Relaxed crystal structures

ThZrCl8 (I-4m2), relaxed in r2SCAN+rVV10:
{"group": "I-4m2", "cell": {"a": 8.227, "c": 7.328}, "sites": [["Th", "2a", 0, 0, 0], ["Zr", "2c", 0, 0.5, 0.25], ["Cl", "8i", 0.3207, 0, 0.0691], ["Cl", "8i", 0.2022, 0, 0.6671]]}

ThZrCl8 (C2), relaxed in r2SCAN+rVV10:
{"group": "C2", "cell": {"a": 9.775, "b": 13.662, "c": 6.426, "beta": 141.26}, "sites": [["Zr", "2a", 0, 0, 0], ["Th", "2b", 0, 0.2062, 0.5], ["Cl", "4c", 0.7533, 0.1299, 0.5335], ["Cl", "4c", 0.2139, 0.0293, 0.934], ["Cl", "4c", 0.7379, 0.8809, 0.5632], ["Cl", "4c", 0.7747, 0.7779, 0.0849]]}

ThI2F2 (I-42d), relaxed in r2SCAN+rVV10:
{"group": "I-42d", "cell": {"a": 6.531, "c": 12.24}, "sites": [["Th", "4a", 0, 0, 0], ["F", "8d", 0.1143, 0.25, 0.125], ["I", "8d", 0.6474, 0.25, 0.125]]}

ThI2Cl2 (Imma), relaxed in r2SCAN+rVV10:
{"group": "Imma", "cell": {"a": 8.52, "b": 9.717, "c": 8.033}, "sites": [["Th", "4e", 0, 0.25, 0.1302], ["I", "8h", 0, 0.5621, 0.2184], ["Cl", "8i", 0.3132, 0.25, 0.0638]]}

ThI2Cl2 (I41md), relaxed in r2SCAN+rVV10:
{"group": "I4_1md", "cell": {"a": 9.176, "c": 8.01}, "sites": [["Th", "4a", 0, 0, 0], ["I", "8b", 0, 0.1873, 0.3681], ["Cl", "8b", 0, 0.3041, 0.9582]]}

ThI2Br2 (Imma), relaxed in r2SCAN+rVV10:
{"group": "Imma", "cell": {"a": 8.958, "b": 9.71, "c": 8.306}, "sites": [["Th", "4e", 0, 0.25, 0.1278], ["I", "8h", 0, 0.5623, 0.211], ["Br", "8i", 0.3134, 0.25, 0.0566]]}
